Relaxed structures from a DFT study of an O vacancy near the interface of amorphous HfO2 on amorphous InGaZn4O7

They can include metastable forms and reference structures, such as a clean host or a free molecule. Learned potentials proposed many of the starting structures, and made any amorphous part.

A periodic cell (Ga11Hf40In11O156Zn44, charge +2), relaxed in r2SCAN:
262
Lattice="11 0 0 0 11 0 0 0 26.5684" pbc="T T T"
O 4.343 8.724 0.479
O 0.155 7.262 0.61
O 3.039 6.536 0.695
In 1.407 2.561 0.851
O 6.766 9.015 0.873
O 9.665 9.522 0.872
Zn 2.36 8.382 0.981
Zn 0.045 10.877 0.966
Zn 7.347 7.16 1.129
O 6.166 5.623 1.326
O 5.153 0.155 1.489
Zn 5.856 1.96 1.464
O 1.428 4.531 1.46
O 1.713 10.039 1.505
In 7.95 10.563 1.597
Zn 4.309 5.599 1.877
Zn 3.267 0.058 2.003
O 10.768 1.631 1.981
Zn 10.176 7.963 2.198
Zn 5.381 9.289 2.303
O 7.679 1.5 2.37
O 2.565 1.819 2.481
O 5.143 3.524 2.459
O 8.843 4.14 2.672
Zn 6.865 4.434 2.712
Ga 9.23 2.379 2.79
O 8.441 7.262 2.784
Zn 1.436 5.221 3.203
O 7.01 9.894 3.504
O 3.411 5.563 3.636
Zn 0.928 1.799 3.685
O 0.069 6.469 3.699
In 3.641 3.17 3.772
O 4.085 10.201 3.762
O 10.295 9.147 3.917
In 9.009 5.695 4.137
Zn 5.774 0.16 4.32
O 1.665 3.537 4.399
Zn 8.17 8.658 4.431
O 9.955 1.831 4.497
O 7.048 4.814 4.634
O 2.232 8.204 4.57
Zn 10.145 10.899 4.716
Ga 0.404 7.923 4.788
O 4.987 1.966 4.931
O 1.372 0.253 5.024
Ga 2.805 9.923 5.049
Ga 3.406 6.772 5.059
Zn 6.33 3.278 5.477
O 8.231 7.163 5.659
O 5.025 7.335 5.659
Zn 0.947 4.598 5.908
O 9.985 4.903 5.881
Zn 9.532 2.999 6.117
Zn 6.496 6.087 6.102
O 8.895 10.324 6.077
O 6.023 10.798 6.298
O 2.333 5.936 6.396
Ga 1.208 1.288 6.598
O 0.083 7.854 6.588
Zn 4.671 1.203 6.736
O 7.741 2.356 6.696
Zn 5.357 8.942 6.737
O 3.401 9.608 6.782
Ga 7.685 0.436 6.91
O 0.441 2.923 6.906
O 5.314 4.437 6.854
In 9.417 6.542 7.332
O 2.857 1.159 7.396
Zn 10.197 9.518 7.379
Zn 3.72 5.146 7.647
O 0.103 0.255 7.654
Zn 1.728 7.389 7.828
O 7.611 5.468 7.955
O 6.322 8.271 8.319
In 6.577 3.592 8.41
Ga 2.676 10.407 8.408
O 5.241 1.954 8.457
O 7.688 0.209 8.718
Zn 0.639 3.85 8.705
O 10.82 5.633 8.682
O 9.395 8.343 8.746
O 1.44 9.06 8.799
O 2.591 4.085 8.944
O 3.423 6.83 8.876
Zn 3.315 2.285 9.192
Ga 0.238 0.899 9.396
Zn 4.616 8.294 9.441
Zn 5.742 0.494 9.61
In 6.743 6.411 9.609
O 4.192 10.195 9.554
O 2.035 0.709 9.792
O 10.673 2.571 9.781
In 7.703 9.299 9.796
O 5.331 4.852 9.985
O 10.09 10.871 10.349
Zn 8.274 1.319 10.409
O 7.377 3.094 10.387
Ga 10.331 5.911 10.436
In 10.966 8.952 10.351
In 3.29 5.462 10.518
O 8.473 6.1 10.833
O 6.059 7.964 10.835
O 4.085 2.057 11.012
O 0.592 7.1 11.039
O 6.912 10.956 11.079
Zn 5.588 3.312 11.359
O 8.961 8.85 11.492
In 3.328 10.952 11.505
Zn 8.449 4.248 11.612
Zn 10.792 2.606 11.75
O 10.452 4.538 11.682
O 1.578 9.771 11.907
O 2.29 4.559 12.119
O 3.73 6.878 12.095
Zn 2.088 7.94 12.189
Zn 9.413 10.622 12.239
O 9.095 1.593 12.269
Zn 2.771 2.627 12.409
Zn 8.331 7.363 12.54
Ga 5.186 7.935 12.575
O 4.719 9.722 12.559
Zn 6.38 10.775 12.935
O 1.027 1.809 12.967
O 5.154 4.003 13.144
Zn 0.555 5.44 13.081
O 3.734 0.931 13.433
O 6.576 7.019 13.402
O 8.199 4.104 13.535
Zn 3.496 5.093 13.64
Zn 1.054 10.863 13.695
O 6.56 1.61 13.764
Ga 8.29 2.275 13.844
O 1.403 7.108 13.786
O 9.587 6.652 13.864
O 10.221 9.968 13.865
Zn 6.502 5.076 13.957
Zn 10.768 8.124 14.334
O 7.171 9.589 14.279
O 2.969 3.185 14.411
O 10.938 4.264 14.639
Zn 4.091 10.257 14.589
Hf 4.827 2.222 14.674
O 4.538 8.201 14.71
O 2.201 9.721 14.874
Hf 1.146 2.688 14.985
O 9.336 1.526 15.162
Hf 9.302 5.273 15.354
O 3.126 5.755 15.44
Hf 2.597 7.715 15.428
Hf 8.756 10.329 15.358
Hf 6.517 7.842 15.527
O 1.001 0.854 15.604
O 7.279 5.892 15.598
O 4.783 0.675 16.008
O 5.118 3.758 16.024
O 8.489 8.346 16.103
O 8.226 3.763 16.217
O 0.664 7.96 16.169
O 7.56 0.465 16.542
O 10.26 10.017 16.622
O 1.838 3.315 16.818
Hf 1.329 10.281 16.872
O 5.399 6.569 17.026
O 5.895 9.099 17.015
Hf 3.407 4.618 17.107
O 9.849 6.044 17.138
Hf 8.763 2.07 17.198
O 2.928 8.771 17.194
Hf 6.616 4.709 17.362
Hf 10.096 8.059 17.455
Hf 5.868 0.062 17.655
O 1.955 0.704 18.094
O 10.265 3.526 18.075
Hf 4.488 7.922 18.209
O 10.169 1.046 18.305
O 7.264 2.834 18.31
O 2.993 6.214 18.308
Hf 0.926 2.317 18.524
O 4.903 4.255 18.495
O 7.7 5.761 18.723
O 0.325 9.413 18.666
O 8.76 8.665 18.931
O 7.506 0.256 19.019
O 4.738 9.887 18.964
O 5.113 1.5 19.219
O 2.332 3.8 19.245
Hf 9.564 5.108 19.183
O 0.34 6.883 19.39
Hf 9.388 10.61 19.563
O 5.691 7.464 19.865
Hf 4.206 3.241 20.095
Hf 1.903 5.695 20.069
Hf 7.219 1.981 20.276
O 8.65 3.635 20.383
Hf 7.692 7.753 20.36
Hf 1.075 8.755 20.381
O 0.63 2.013 20.542
O 2.398 10.311 20.548
Hf 4.349 10.984 20.536
O 2.82 7.602 20.566
O 10.956 4.689 20.765
O 8.987 1.115 20.856
O 8.998 6.42 20.938
O 5.927 3.409 21.114
O 10.897 10.343 21.082
O 3.327 1.677 21.183
O 3.629 5.055 21.184
O 8.39 9.516 21.313
O 6.172 0.525 21.438
Hf 9.997 2.739 21.584
Hf 4.702 7.424 21.677
Hf 1.586 0.705 21.816
O 4.692 9.485 21.908
O 10.953 8.013 22.146
O 1.455 6.025 22.332
O 6.703 8.053 22.256
Hf 10.29 5.896 22.417
O 7.909 2.55 22.701
O 5.747 5.907 22.676
Hf 6.508 10.122 22.779
Hf 6.594 4.092 22.946
Hf 9.855 9.899 22.855
O 10.866 1.18 22.968
O 1.718 9.747 23.031
O 1.839 3.419 23.06
O 10.342 3.957 23.22
Hf 3.09 4.822 23.164
O 8.311 5.538 23.431
O 3.587 7.349 23.379
Hf 1.551 7.753 23.533
O 4.69 3.515 23.643
O 8.259 10.914 23.58
O 2.361 1.08 23.774
O 8.791 8.347 23.893
Hf 7.137 7.079 24.118
O 5.713 0.548 24.248
Hf 0.591 2.546 24.459
O 0.014 6.742 24.578
Hf 7.808 1.565 24.669
O 5.774 8.774 24.658
O 10.833 9.659 24.739
Hf 4.042 1.967 24.856
Zn 9.182 4.201 24.911
O 2.584 5.804 24.912
O 7.233 3.635 24.965
Hf 1.834 10.52 24.974
O 9.575 2.144 25.126
O 5.623 6.131 25.295
O 2.243 8.509 25.372
Hf 4.08 7.347 25.5
O 2.433 2.956 25.644
Hf 9.861 8.126 25.687
O 3.641 0.089 25.79
O 0.029 4.147 25.781
O 0.803 0.95 26.027
O 8.239 6.968 25.958
Hf 5.548 10.278 26.087
Zn 5.973 4.443 26.246
O 7.292 0.42 26.315
O 5.171 2.649 26.346
Hf 1.166 5.687 26.368

A periodic cell (Ga11Hf40In11O156Zn44, charge +2), relaxed in r2SCAN:
262
Lattice="11 0 0 0 11 0 0 0 26.5684" pbc="T T T"
O 7.327 8.88 0.188
O 4.47 8.679 0.282
O 2.9 6.697 0.632
O 10.954 7.289 0.582
In 1.786 2.543 0.723
Zn 5.801 1.819 0.899
Zn 2.48 8.564 0.948
Zn 7.377 7.014 1.034
O 9.734 9.642 1.034
Zn 0.135 10.954 1.076
O 1.531 4.514 1.305
O 6.076 5.548 1.377
O 1.84 10.131 1.641
In 7.806 10.364 1.633
O 5.422 0.046 1.709
Zn 4.302 6.078 1.746
O 0.019 1.713 2.009
Zn 10.162 8.021 2.237
Zn 3.519 10.944 2.172
O 2.84 1.841 2.401
O 5.667 2.933 2.517
Zn 6.982 4.346 2.636
O 8.521 7.064 2.626
O 8.92 4.004 2.697
O 8.002 1.14 2.754
Ga 9.434 2.279 2.853
Zn 1.517 5.138 3.075
Zn 6.14 1.127 3.449
O 3.596 5.568 3.493
O 7.224 9.595 3.528
Zn 1.177 1.808 3.64
In 3.894 3.272 3.604
O 0.189 6.364 3.714
O 10.388 9.075 3.983
In 9.081 5.645 4.086
O 4.053 10.432 4.066
O 1.889 3.558 4.31
Zn 5.593 9.373 4.344
O 2.313 8.201 4.486
O 10.191 1.84 4.563
O 7.065 4.881 4.557
Zn 8.438 8.739 4.692
Zn 10.263 10.903 4.719
Ga 0.514 7.822 4.782
O 5.127 2.1 4.935
Ga 3.508 6.785 4.933
O 1.367 0.229 5.039
Ga 2.736 9.909 5.173
O 5.133 7.588 5.383
Zn 6.473 3.373 5.54
O 8.332 7.112 5.692
Zn 1.056 4.591 5.799
O 10.069 4.87 5.852
Zn 6.567 6.173 6.023
Zn 9.634 2.965 6.128
O 8.968 10.281 6.066
O 2.481 5.936 6.246
O 6.021 10.626 6.286
Zn 4.76 1.121 6.574
Ga 1.267 1.292 6.595
O 0.204 7.838 6.595
O 7.816 2.302 6.657
Ga 7.672 0.36 6.848
O 5.428 4.619 6.843
O 0.603 2.963 6.887
O 3.25 9.335 6.896
Zn 5.236 8.91 7.003
O 2.951 1.002 7.301
In 9.514 6.482 7.347
Zn 10.3 9.508 7.409
O 0.098 0.314 7.635
Zn 3.755 5.181 7.606
Zn 1.936 7.597 7.714
O 7.731 5.423 8.031
O 5.274 1.97 8.354
In 6.613 3.619 8.421
O 6.28 8.175 8.397
Ga 2.693 10.413 8.465
O 7.669 0.17 8.671
Zn 0.707 3.852 8.69
O 10.828 5.577 8.717
O 9.408 8.349 8.738
O 3.453 6.845 8.782
O 1.383 9.14 8.838
O 2.665 4.093 8.915
Zn 3.395 2.293 9.135
Ga 0.26 0.921 9.387
Zn 5.778 0.508 9.542
In 6.799 6.42 9.623
O 4.223 10.186 9.58
O 2.076 0.783 9.749
Zn 4.58 8.24 9.741
O 10.707 2.597 9.773
In 7.718 9.312 9.815
O 5.367 4.882 10.016
O 10.077 10.932 10.346
Zn 8.31 1.314 10.404
O 7.394 3.083 10.397
In 10.916 8.967 10.356
In 3.312 5.505 10.471
Ga 10.357 5.903 10.451
O 8.512 6.097 10.869
O 6.27 8.016 10.92
O 4.099 2.101 10.995
O 0.583 7.128 11.039
O 6.927 0.004 11.062
Zn 5.605 3.331 11.374
In 3.361 0.011 11.51
O 9.008 8.891 11.513
Zn 8.485 4.24 11.611
O 3.779 7.31 11.577
Zn 10.794 2.604 11.74
O 10.507 4.54 11.705
O 1.575 9.88 11.909
Zn 2.062 8.024 12.121
O 2.423 4.679 12.17
O 9.105 1.61 12.304
Zn 9.448 10.654 12.277
Zn 2.779 2.674 12.402
Zn 8.317 7.385 12.515
Ga 5.211 8.01 12.603
O 4.773 9.809 12.585
Zn 6.447 10.815 12.937
O 1.044 1.845 12.958
Zn 0.584 5.466 13.087
O 5.155 3.998 13.18
O 3.739 0.984 13.428
O 6.57 7.021 13.407
O 8.199 4.111 13.529
O 1.454 7.141 13.714
Zn 1.061 10.876 13.692
O 6.568 1.624 13.811
Zn 3.499 4.97 13.817
Ga 8.297 2.285 13.881
Zn 6.506 5.096 13.941
O 9.576 6.667 13.854
O 10.223 9.978 13.911
Zn 10.763 8.119 14.323
O 7.19 9.598 14.299
O 2.934 3.156 14.44
O 10.932 4.278 14.626
O 4.528 8.155 14.613
Zn 4.086 10.28 14.559
Hf 4.82 2.223 14.704
O 2.212 9.733 14.862
Hf 1.095 2.669 14.994
O 9.341 1.542 15.206
Hf 9.267 5.261 15.314
Hf 2.588 7.721 15.385
Hf 8.771 10.304 15.427
O 3.053 5.751 15.509
Hf 6.53 7.854 15.532
O 0.979 0.831 15.608
O 7.246 5.9 15.597
O 4.759 0.666 16.012
O 5.046 3.772 16.061
O 0.649 7.908 16.127
O 8.472 8.34 16.147
O 8.156 3.76 16.197
O 7.55 0.448 16.59
O 10.281 9.966 16.692
O 1.776 3.294 16.82
Hf 1.336 10.251 16.878
O 5.362 6.586 17.009
O 5.859 9.106 17.018
O 9.775 6.009 17.092
O 2.928 8.761 17.139
Hf 8.716 2.095 17.217
Hf 3.317 4.625 17.194
Hf 6.56 4.73 17.354
Hf 10.149 7.987 17.514
Hf 5.819 0.066 17.677
O 1.907 0.677 18.121
O 10.197 3.505 18.077
Hf 4.455 7.927 18.192
O 10.095 1.012 18.322
O 7.215 2.871 18.323
O 2.941 6.246 18.39
Hf 0.854 2.287 18.516
O 4.852 4.297 18.521
O 7.644 5.843 18.723
O 0.489 9.256 18.665
O 8.786 8.679 18.967
O 4.657 9.908 18.974
O 7.402 0.272 19.073
O 5.061 1.527 19.233
O 2.259 3.828 19.198
Hf 9.526 5.132 19.166
O 0.142 6.686 19.238
Hf 9.262 10.643 19.621
O 5.553 7.417 19.872
Hf 4.121 3.278 20.114
Hf 1.765 5.685 20.104
Hf 7.137 2.029 20.301
Hf 7.601 7.693 20.28
O 8.583 3.662 20.411
O 0.512 2.012 20.507
Hf 1.048 8.874 20.491
Hf 4.309 0.026 20.566
O 2.634 7.552 20.701
O 2.349 10.371 20.708
O 10.86 4.679 20.81
O 8.893 1.171 20.894
O 8.912 6.417 20.917
O 3.26 1.733 21.149
O 5.86 3.492 21.099
O 10.776 10.385 21.084
O 3.396 4.898 21.314
O 8.264 9.549 21.344
O 6.101 0.575 21.487
Hf 9.935 2.795 21.596
Hf 4.601 7.423 21.725
O 4.724 9.469 21.839
Hf 1.499 0.852 21.884
O 10.839 7.963 22.117
O 6.674 7.943 22.173
O 1.298 5.912 22.43
Hf 10.115 5.902 22.458
O 7.777 2.585 22.742
Hf 6.596 10.03 22.665
O 1.456 3.059 22.814
O 5.544 5.939 22.806
Hf 6.436 4.116 22.955
Hf 9.886 9.922 22.957
O 10.749 1.112 23.081
O 1.307 9.745 23.068
Hf 2.693 4.487 23.226
O 10.121 3.983 23.293
O 8.111 5.54 23.322
O 3.447 7.603 23.383
O 4.509 3.452 23.559
Hf 1.393 7.692 23.555
O 8.218 10.921 23.633
O 2.583 0.835 23.672
O 8.64 8.38 23.964
Hf 7.032 7.08 24.118
O 5.689 0.631 24.315
O 5.755 8.855 24.456
Hf 7.733 1.616 24.63
Hf 0.224 2.627 24.567
O 10.843 6.808 24.582
Hf 4.034 1.823 24.738
O 2.42 5.85 24.828
O 10.659 9.707 24.917
O 7.037 3.645 25.015
Hf 1.751 10.521 24.973
Zn 8.905 4.643 25.153
O 9.432 2.114 25.331
O 2.223 3.074 25.251
O 5.552 6.223 25.381
Hf 3.955 7.376 25.374
O 2.11 8.559 25.395
O 10.787 4.296 25.791
O 8.3 6.523 25.848
Hf 9.566 8.254 25.844
O 3.637 0.071 25.888
O 0.851 1.013 26.039
Hf 5.598 10.163 26.04
Zn 5.733 4.476 26.237
Hf 0.996 5.777 26.333
O 4.638 2.859 26.389
O 7.121 0.668 26.459

A periodic cell (Ga11Hf40In11O156Zn44), relaxed in r2SCAN:
262
Lattice="11 0 0 0 11 0 0 0 26.5684" pbc="T T T"
O 4.348 8.701 0.408
O 0.119 7.234 0.573
O 3.033 6.523 0.675
O 9.666 9.509 0.838
In 1.43 2.547 0.866
O 6.745 9.019 0.904
Zn 2.399 8.367 0.989
Zn 0.024 10.885 0.979
Zn 7.332 7.163 1.136
O 6.163 5.617 1.292
O 1.406 4.53 1.438
O 1.744 10.057 1.362
O 5.141 0.144 1.463
Zn 5.825 1.961 1.485
In 7.965 10.565 1.602
Zn 4.306 5.559 1.871
Zn 3.263 0.056 2.034
O 10.77 1.633 1.965
Zn 10.167 7.945 2.192
O 7.673 1.524 2.31
O 5.107 3.539 2.432
Zn 5.408 9.31 2.364
O 2.568 1.816 2.493
O 8.836 4.157 2.633
Zn 6.852 4.425 2.697
Ga 9.221 2.395 2.772
O 8.422 7.272 2.773
Zn 1.417 5.221 3.196
O 7.037 9.933 3.518
O 3.398 5.564 3.608
O 0.054 6.5 3.648
Zn 0.915 1.812 3.701
In 3.642 3.181 3.818
O 4.097 10.201 3.762
O 10.297 9.161 3.881
In 9.006 5.699 4.123
Zn 5.793 0.182 4.349
O 1.628 3.561 4.37
Zn 8.184 8.678 4.448
O 9.932 1.846 4.477
O 2.24 8.209 4.511
O 7.046 4.829 4.609
Zn 10.136 10.911 4.697
Ga 0.41 7.939 4.759
O 5.019 1.969 4.927
O 1.367 0.245 5.015
Ga 3.424 6.78 5.022
Ga 2.807 9.915 5.057
Zn 6.36 3.289 5.482
O 5.049 7.348 5.611
O 8.246 7.17 5.653
Zn 0.963 4.611 5.907
O 9.999 4.916 5.865
Zn 9.546 3.008 6.11
Zn 6.506 6.093 6.098
O 8.893 10.314 6.063
O 6.01 10.796 6.327
O 2.356 5.961 6.375
Ga 1.218 1.282 6.591
O 0.113 7.873 6.569
Zn 4.688 1.252 6.741
O 7.756 2.358 6.705
Zn 5.363 8.932 6.721
O 3.359 9.517 6.798
Ga 7.691 0.438 6.901
O 0.456 2.924 6.903
O 5.329 4.44 6.855
In 9.44 6.541 7.322
O 2.87 1.119 7.391
Zn 10.206 9.52 7.353
Zn 3.716 5.138 7.625
O 0.114 0.251 7.659
Zn 1.829 7.484 7.741
O 7.626 5.476 7.944
O 6.34 8.275 8.313
In 6.612 3.585 8.4
Ga 2.689 10.413 8.413
O 5.237 1.967 8.483
O 7.703 0.214 8.718
Zn 0.632 3.844 8.695
O 10.773 5.596 8.705
O 9.42 8.355 8.744
O 1.467 9.063 8.833
O 2.589 4.086 8.942
O 3.444 6.837 8.866
Zn 3.321 2.293 9.2
Ga 0.246 0.897 9.397
Zn 4.628 8.303 9.409
Zn 5.765 0.481 9.588
In 6.736 6.404 9.592
O 4.204 10.203 9.567
O 2.045 0.724 9.805
O 10.666 2.565 9.791
In 7.713 9.296 9.779
O 5.326 4.856 10.017
In 10.957 8.935 10.329
Zn 8.286 1.328 10.398
O 7.38 3.094 10.411
Ga 10.314 5.9 10.447
O 10.107 10.871 10.367
In 3.283 5.471 10.502
O 6.052 7.966 10.828
O 8.455 6.104 10.857
O 4.067 2.072 11.044
O 0.569 7.094 11.077
O 6.926 10.96 11.083
Zn 5.58 3.32 11.352
O 8.954 8.85 11.497
In 3.339 10.962 11.503
Zn 8.436 4.249 11.622
Zn 10.786 2.604 11.748
O 10.436 4.535 11.709
O 1.592 9.783 11.936
O 2.275 4.577 12.127
O 3.724 6.863 12.139
Zn 2.083 7.943 12.183
Zn 9.403 10.619 12.23
O 9.096 1.592 12.287
Zn 2.754 2.648 12.407
Zn 8.317 7.358 12.528
Ga 5.19 7.938 12.532
O 4.717 9.721 12.582
Zn 6.384 10.777 12.926
O 1.02 1.822 12.987
Zn 0.571 5.447 13.067
O 5.157 4 13.165
O 6.555 7.035 13.416
O 3.731 0.932 13.462
O 8.2 4.114 13.563
Zn 3.507 5.123 13.622
Zn 1.056 10.866 13.683
O 6.559 1.607 13.784
Ga 8.285 2.278 13.844
O 1.391 7.128 13.796
O 9.56 6.67 13.881
O 10.211 9.985 13.876
Zn 6.497 5.088 13.959
Zn 10.753 8.138 14.319
O 7.15 9.601 14.299
O 2.967 3.202 14.417
Zn 4.088 10.262 14.594
Hf 4.821 2.231 14.672
O 10.944 4.284 14.654
O 4.518 8.225 14.767
O 2.188 9.744 14.9
Hf 1.144 2.7 14.985
O 9.321 1.542 15.179
Hf 9.292 5.275 15.345
O 3.121 5.769 15.44
Hf 2.583 7.728 15.431
Hf 8.743 10.345 15.357
Hf 6.502 7.854 15.525
O 0.98 0.875 15.624
O 7.267 5.903 15.607
O 4.779 0.694 16.029
O 5.117 3.767 16.039
O 8.476 8.359 16.106
O 8.217 3.78 16.244
O 0.645 7.983 16.171
O 7.55 0.476 16.552
O 10.236 10.034 16.634
O 1.844 3.321 16.826
Hf 1.307 10.288 16.869
O 5.389 6.567 17.036
O 5.891 9.102 17.03
Hf 3.409 4.626 17.096
O 9.834 6.049 17.137
Hf 8.752 2.078 17.209
O 2.9 8.771 17.215
Hf 6.61 4.722 17.371
Hf 10.075 8.064 17.447
Hf 5.859 0.068 17.66
O 1.949 0.699 18.102
O 10.267 3.534 18.078
Hf 4.473 7.928 18.206
O 10.163 1.056 18.312
O 7.256 2.844 18.326
O 2.983 6.21 18.311
Hf 0.924 2.316 18.521
O 4.896 4.263 18.504
O 7.695 5.784 18.742
O 0.299 9.416 18.669
O 8.74 8.666 18.921
O 7.5 0.265 19.024
O 4.724 9.89 18.967
O 5.101 1.501 19.221
Hf 9.567 5.116 19.184
O 2.324 3.793 19.257
O 0.329 6.877 19.381
Hf 9.38 10.606 19.561
O 5.676 7.462 19.854
Hf 4.199 3.239 20.093
Hf 1.891 5.689 20.071
Hf 7.218 1.983 20.294
Hf 7.682 7.736 20.344
O 8.651 3.64 20.382
Hf 1.068 8.755 20.373
O 0.634 2.01 20.538
Hf 4.343 10.982 20.542
O 2.808 7.6 20.564
O 2.392 10.309 20.553
O 10.957 4.689 20.757
O 8.989 1.116 20.854
O 8.999 6.422 20.944
O 5.917 3.411 21.112
O 10.896 10.347 21.078
O 3.325 1.673 21.195
O 3.621 5.053 21.181
O 8.393 9.509 21.296
O 6.166 0.518 21.436
Hf 10.005 2.741 21.575
Hf 4.696 7.414 21.667
Hf 1.58 0.701 21.828
O 4.685 9.477 21.904
O 10.96 8.017 22.121
O 6.699 8.048 22.231
O 1.448 6.015 22.321
Hf 10.281 5.899 22.433
O 5.753 5.903 22.643
O 7.886 2.544 22.68
Hf 9.85 9.895 22.845
Hf 6.502 10.109 22.781
Hf 6.584 4.089 22.95
O 10.853 1.181 22.956
O 1.82 3.397 23.045
O 1.717 9.749 23.038
O 10.329 3.955 23.205
Hf 3.067 4.801 23.157
O 8.303 5.528 23.432
O 3.583 7.338 23.368
Hf 1.549 7.754 23.518
O 4.677 3.51 23.632
O 8.255 10.913 23.559
O 2.338 1.07 23.784
O 8.794 8.335 23.859
Hf 7.13 7.082 24.105
O 5.714 0.547 24.231
Hf 0.579 2.528 24.467
O 10.994 6.737 24.532
O 5.808 8.781 24.624
Hf 7.787 1.547 24.668
O 10.82 9.657 24.723
Hf 4.039 1.954 24.851
Zn 9.171 4.187 24.902
O 2.568 5.783 24.895
O 7.226 3.621 24.956
Hf 1.828 10.506 25.005
O 9.56 2.135 25.108
O 5.617 6.112 25.255
O 2.222 8.479 25.354
Hf 4.065 7.316 25.485
O 2.43 2.95 25.638
O 0.013 4.147 25.75
Hf 9.852 8.125 25.677
O 3.649 0.077 25.76
O 8.211 6.997 25.942
O 0.786 0.955 26.011
Hf 5.546 10.258 26.092
Zn 5.977 4.431 26.25
O 7.31 0.375 26.286
O 5.178 2.626 26.327
Hf 1.153 5.675 26.362
